Relaxed point defects in Ca2AuN (Cmcm)

Each is one defect in a periodic cell, named by the atoms that it adds and removes. Nearby atoms may have rearranged, and its site needn't be the most stable one. Unless it was free, the lattice is the bulk crystal's, which may come from another functional.

One N vacancy (Au18Ca36N17, net moment 1.8 μB), relaxed in r2SCAN+rVV10:
71
Lattice="-5.2724 -9.0084 0 0 -18.0168 0 0 0 14.6773" pbc="T T T"
N -3.454 -21.48 1.223
Ca -1.961 -19.663 1.223
Au -3.727 -17.228 1.223
Au 0 -17.233 1.223
Ca -3.395 -14.229 1.223
Ca 0 -14.128 1.223
N -1.818 -12.472 1.223
Ca 0 -10.899 1.223
Ca -3.311 -10.655 1.223
Au -1.545 -8.219 1.223
Ca -1.877 -5.221 1.223
N -3.53 -14.49 3.63
N -1.743 -5.481 3.63
Au 0 -0.862 3.568
Ca -3.513 -21.879 3.687
Au -3.636 -18.74 3.686
Ca -1.758 -16.164 3.656
N 0 -14.528 3.65
Ca -1.76 -12.87 3.687
Au -1.636 -9.731 3.686
Ca -3.514 -7.156 3.656
Ca 0 -7.103 3.714
Ca 0 -3.89 3.819
Au 0 -17.332 6.027
N -3.516 -21.507 6.122
Ca -1.763 -19.898 6.119
Au -3.43 -17.268 6.119
Ca -3.488 -14.155 6.144
Ca 0 -14.144 6.11
N -1.757 -12.499 6.122
Ca -3.51 -10.889 6.119
Au -1.842 -8.259 6.119
Ca -1.784 -5.147 6.144
N 0 -3.513 6.13
Ca 0 -10.874 6.153
Ca -3.522 -21.913 8.562
Au -3.482 -18.769 8.562
Ca -1.751 -16.165 8.562
N -3.511 -14.553 8.562
N 0 -14.565 8.562
Ca -1.751 -12.904 8.562
Au -1.791 -9.761 8.562
Ca -3.521 -7.157 8.562
Ca 0 -7.167 8.562
N -1.762 -5.545 8.562
Ca 0 -3.905 8.562
Au 0 -0.737 8.562
N -3.516 -21.507 11.001
Ca -1.763 -19.898 11.004
Au -3.43 -17.268 11.005
Ca -3.488 -14.155 10.98
Ca 0 -14.144 11.014
N -1.757 -12.499 11.001
Ca -3.51 -10.889 11.004
Ca 0 -10.874 10.97
Au -1.842 -8.259 11.005
Ca -1.784 -5.147 10.98
N 0 -3.513 10.994
Au 0 -17.332 11.096
Ca 0 -3.89 13.304
Ca -3.513 -21.879 13.437
Au -3.636 -18.74 13.437
Ca -1.76 -12.87 13.437
Au -1.636 -9.731 13.437
Ca 0 -7.103 13.409
Ca -1.758 -16.164 13.467
N -3.53 -14.49 13.493
N 0 -14.528 13.473
Ca -3.514 -7.156 13.467
N -1.743 -5.481 13.493
Au 0 -0.862 13.555
